Relaxed structures: P63/mmc Hf3Al3C5(0001) on P63/mmc V2AlC(0001)

3 cells of Hf3Al3C5(0001) on 4 of V2AlC(0001), with [01-10] along [11-20]; the film is strained by +0.4% and +0.4% in the plane and −0.1% along its normal. The learned potential PET-MAD placed the film on the substrate, for up to three pairs of terminations. DFT then relaxed up to 6 Å on each side of the interface, with the rest of the substrate held and the rest of the film rigid, and the same atoms of each slab alone.

The interface (17 Al, 23 C, 9 Hf and 16 V atoms), relaxed in r2SCAN+rVV10:
65
Lattice="5.7595 0 0 -2.8797 4.9878 0 0 0 38.4" pbc="T T F"
Al 0.002 1.667 6.502
Al 2.881 1.667 6.502
Al -1.438 4.161 6.502
Al 1.441 4.161 6.502
V 1.441 0.833 8.706
V 4.32 0.833 8.706
V 0.001 3.327 8.706
V 2.881 3.327 8.706
C 0 0.004 9.829
C 2.88 0.004 9.829
C -1.44 2.497 9.829
C 1.44 2.497 9.829
V 0 1.665 10.961
V 2.88 1.665 10.961
V -1.44 4.159 10.961
V 1.44 4.159 10.961
Al 1.44 0.831 13.11
Al 4.32 0.831 13.11
Al 0 3.325 13.11
Al 2.88 3.325 13.11
V 0.004 1.664 15.272
V 2.876 1.658 15.263
V -1.425 4.15 15.267
V 1.441 4.164 15.268
C 1.424 2.528 16.395
C 4.308 2.457 16.39
C -2.833 4.986 16.39
C 0.008 4.986 16.416
V 4.366 0.773 17.497
V 1.483 0.889 17.492
V -0.066 3.32 17.509
V 2.891 3.32 17.48
Al 3.845 1.714 19.884
Al 1.055 3.326 19.883
Al -1.909 4.935 19.883
C 4.823 0.022 20.749
C -0.896 3.325 20.747
C 1.944 1.641 20.754
Hf 2.917 0 22.168
Hf 0.038 1.662 22.164
Hf 2.916 3.325 22.181
C 3.875 1.667 23.451
C 1.002 3.325 23.452
C -1.885 4.983 23.45
Hf 4.837 0 24.8
Hf 1.957 1.661 24.801
Hf -0.921 3.325 24.8
C 2.918 0 26.137
C 0.038 1.663 26.137
C 2.918 3.325 26.137
Hf 0.997 0.001 27.429
Hf 3.877 1.664 27.429
Hf 0.997 3.326 27.429
C 4.837 0.002 28.811
C 1.957 1.664 28.811
C -0.922 3.327 28.811
Al 2.918 0.004 29.717
Al 0.038 1.666 29.717
Al 2.918 3.329 29.717
C 0.036 1.662 31.677
C 2.916 3.325 31.677
C 0.036 4.987 31.677
Al 4.836 0.001 31.893
Al 1.956 1.663 31.893
Al -0.924 3.326 31.893

The strained slab of P63/mmc Hf3Al3C5(0001) alone (9 Al, 15 C and 9 Hf atoms), relaxed in r2SCAN+rVV10:
33
Lattice="5.7595 0 0 -2.8797 4.9878 0 0 0 25.6" pbc="T T F"
Al 3.89 1.658 6.833
Al 1.01 3.32 6.833
Al -1.869 4.983 6.833
C 1.971 1.657 7.442
C -0.91 3.321 7.441
C 1.97 4.982 7.441
Hf 0.052 1.66 9.069
Hf 2.931 3.323 9.069
Hf 0.052 4.986 9.069
C 3.891 1.659 10.264
C 1.011 3.322 10.264
C -1.869 4.985 10.264
Hf 1.97 1.657 11.642
Hf -0.91 3.32 11.642
Hf 1.97 4.983 11.642
C 0.051 1.66 12.967
C 2.931 3.322 12.967
C 0.051 4.985 12.967
Hf 3.89 1.66 14.259
Hf 1.011 3.323 14.259
Hf -1.869 4.986 14.259
C 1.971 1.661 15.641
C -0.909 3.324 15.641
C 1.971 4.987 15.641
Al 2.931 0.001 16.547
Al 0.051 1.663 16.547
Al 2.931 3.326 16.547
C 0.049 1.659 18.508
C 2.929 3.321 18.508
C 0.049 4.984 18.508
Al 1.969 1.66 18.723
Al -0.91 3.323 18.723
Al 1.969 4.985 18.723

The interface (17 Al, 23 C, 9 Hf and 16 V atoms), relaxed in r2SCAN+rVV10:
65
Lattice="5.7595 0 0 -2.8797 4.9878 0 0 0 38.4" pbc="T T F"
Al 0.002 1.667 6.946
Al 2.881 1.667 6.946
Al -1.438 4.161 6.946
Al 1.441 4.161 6.946
V 1.441 0.833 9.151
V 4.32 0.833 9.151
V 0.001 3.327 9.151
V 2.881 3.327 9.151
C 0 0.004 10.274
C 2.88 0.004 10.274
C -1.44 2.497 10.274
C 1.44 2.497 10.274
V 0 1.665 11.406
V 2.88 1.665 11.406
V -1.44 4.159 11.406
V 1.44 4.159 11.406
Al 1.44 0.831 13.555
Al 4.32 0.831 13.555
Al 0 3.325 13.555
Al 2.88 3.325 13.555
V 0.008 1.668 15.715
V 2.882 1.661 15.687
V -1.439 4.146 15.718
V 1.432 4.164 15.717
C -1.416 2.473 16.841
C 1.449 2.522 16.835
C -2.876 4.986 16.794
C -0.027 4.978 16.842
V 4.302 0.799 17.924
V 1.429 0.867 17.919
V 2.919 3.318 17.921
V 0.006 3.321 17.962
C 2.88 1.659 19.692
C 2.878 4.986 19.803
Al -0.93 1.708 20.13
C -0.002 3.324 20.111
Al 1.861 3.325 20.12
Al -0.936 4.936 20.128
Al 2.878 1.661 21.967
Al 0 3.323 22.033
Al 2.878 4.983 21.954
C 1.907 0.024 22.612
C 4.781 1.637 22.611
C 1.947 3.319 22.616
Hf 3.842 0.003 24.225
Hf 0.962 1.652 24.225
Hf 3.83 3.321 24.225
C 2.878 1.658 25.409
C -0.002 3.321 25.409
C 2.878 4.984 25.409
Hf 4.798 1.658 26.765
Hf 1.918 3.32 26.765
Hf -0.962 4.983 26.765
C 0.958 1.656 28.128
C 3.837 3.319 28.128
C 0.958 4.982 28.128
Hf 2.878 1.656 29.318
Hf -0.002 3.319 29.318
Hf 2.878 4.982 29.318
C -0.956 1.659 31.009
C 1.924 3.321 31.009
C -0.956 4.984 31.009
Al 0.962 1.659 31.519
Al -1.917 3.322 31.519
Al 0.962 4.985 31.519

The strained slab of P63/mmc Hf3Al3C5(0001) alone (9 Al, 15 C and 9 Hf atoms), relaxed in r2SCAN+rVV10:
33
Lattice="5.7595 0 0 -2.8797 4.9878 0 0 0 25.6" pbc="T T F"
Al 4.796 1.653 6.87
Al 1.916 3.316 6.87
Al -0.963 4.978 6.87
C 2.879 1.658 7.079
C -0.001 3.32 7.079
C 2.879 4.983 7.079
Al 2.88 1.659 9.041
Al 0 3.321 9.041
Al 2.88 4.984 9.041
C 4.8 1.659 9.942
C 1.92 3.321 9.942
C -0.96 4.984 9.942
Hf 0.96 1.657 11.331
Hf 3.839 3.32 11.331
Hf 0.959 4.983 11.331
C 2.879 1.657 12.621
C -0.001 3.32 12.621
C 2.879 4.982 12.621
Hf 4.799 1.656 13.976
Hf 1.92 3.319 13.976
Hf -0.96 4.981 13.976
C 0.959 1.655 15.34
C 3.839 3.318 15.34
C 0.959 4.98 15.34
Hf 2.879 1.655 16.529
Hf -0.001 3.318 16.529
Hf 2.879 4.981 16.529
C -0.954 1.658 18.22
C 1.925 3.32 18.22
C -0.954 4.983 18.22
Al 0.964 1.658 18.731
Al -1.916 3.321 18.731
Al 0.964 4.984 18.731

The interface (17 Al, 23 C, 9 Hf and 16 V atoms), relaxed in r2SCAN+rVV10:
65
Lattice="5.7595 0 0 -2.8797 4.9878 0 0 0 38.4" pbc="T T F"
V -0.001 1.661 6.517
V 2.879 1.661 6.517
V -1.441 4.155 6.517
V 1.439 4.155 6.517
C -1.44 2.493 7.581
C 1.44 2.493 7.581
C -2.879 4.987 7.581
C 0 4.987 7.581
V 1.442 0.831 8.716
V 4.322 0.831 8.716
V 0.002 3.325 8.716
V 2.882 3.325 8.716
Al 0 1.663 10.867
Al 2.88 1.663 10.867
Al -1.44 4.157 10.867
Al 1.44 4.157 10.867
V 1.441 0.811 13.014
V 4.321 0.809 13.014
V 0 3.303 13.014
V 2.879 3.304 13.013
C 1.439 2.472 14.144
C 4.312 2.463 14.142
C 0.006 4.956 14.144
C 2.887 4.968 14.142
V -0.004 1.646 15.268
V 2.864 1.618 15.265
V -1.434 4.117 15.255
V 1.465 4.131 15.268
Al 1.368 0.726 17.383
Al 4.319 0.819 17.431
Al 0.006 3.345 17.381
Al 2.951 3.256 17.401
Al 0.541 0.556 19.913
Al 3.392 2.296 19.918
Al 0.481 3.895 19.923
C 4.35 0.588 20.68
C 1.472 2.244 20.767
C -1.408 3.907 20.82
Hf 2.426 0.581 22.192
Hf -0.444 2.245 22.189
Hf 2.434 3.898 22.201
C 0.511 0.575 23.472
C 3.391 2.238 23.473
C 0.513 3.902 23.472
Hf 4.351 0.573 24.817
Hf 1.471 2.235 24.824
Hf -1.408 3.898 24.825
C 2.432 0.574 26.161
C -0.448 2.236 26.161
C 2.432 3.899 26.161
Hf 0.512 0.574 27.454
Hf 3.391 2.237 27.454
Hf 0.512 3.9 27.454
C 4.351 0.575 28.835
C 1.472 2.238 28.835
C -1.408 3.901 28.835
Al 2.432 0.577 29.741
Al -0.448 2.24 29.741
Al 2.432 3.902 29.741
C 2.43 0.573 31.702
C -0.45 2.236 31.702
C 2.43 3.898 31.702
Al 4.35 0.574 31.917
Al 1.47 2.237 31.917
Al -1.409 3.899 31.917
